Crystal record: BeAg2GeS4 (I-42m)

This crystal was modelled from BeAg2SnS4 (I-42m; itself a constructed crystal) by replacing Sn by Ge.

VASP relaxed the cell in r2SCAN, with PBE PAW potentials (Be, S, Ge_d, Ag), a 500 eV cutoff, Gaussian smearing of 0.1 eV. That geometry also served for the hybrid HSE06 (VASP). A copy was also relaxed with PBEsol (VASP) and the machine-learned potential PET-MAD-S 1.6.

Computing times, on virtual CPUs of a shared Intel Xeon server
Method | k-points | One run
r2SCAN (VASP) | 8×8×8 | 5.2 min on 1 CPU
PBEsol (VASP) | 8×8×8 | 2.9 min on 1 CPU
MS2 (VASP) | 8×8×8 | 4.6 min on 2 CPUs
HSE06 (VASP) | 8×8×8 | 26 min on 16 CPUs
PET-MAD-S 1.6 | n/a | under 1 s on 1 CPU
One run is the wall time to compute the 8-atom cell from scratch, at fixed geometry with those k-points, plus any analysis of its bands, orbitals and charges, which differs between methods. HSE06 (VASP) takes its exact exchange from every second k-point along each axis.

The formation energy's elemental references include the S8 molecule.

The crystal is tetragonal, I-42m (No. 121), with a = 5.066 Å, c = 12.295 Å. Its sites are Be 2a (0, 0, 0); S 8i (0.259, 0.259, 0.3971); Ag 4d (0, 1/2, 1/4); Ge 2b (0, 0, 1/2). Be has 4 S at 2.14 Å; Ag has 4 S at 2.55 Å; Ge has 4 S at 2.24 Å.

Property | r2SCAN | HSE06 | PBEsol | PET-MAD-S 1.6
Band gap (eV) | 1.12 | 1.87 | 0.63 | n/a
Formation energy (eV/atom) | −0.490 | n/a | −0.405 | −0.523
Volume per atom (Å³) | 19.73 | n/a | 19.19 | 19.76
Bulk modulus (GPa) | 71 | n/a | 74 | 66
Shear modulus (GPa) | 26 | n/a | 27 | 27
Debye temperature from elasticity (K) | 299 | n/a | 300 | 301
Highest TO phonon at Γ (cm⁻¹) | n/a | n/a | 559 | 562

In r2SCAN the gap is direct; the valence edge is mainly S p and Ag d; the conduction edge is mainly Ge s, S s and S p.

At 0 K, PBEsol finds no imaginary vibration at the zone centre.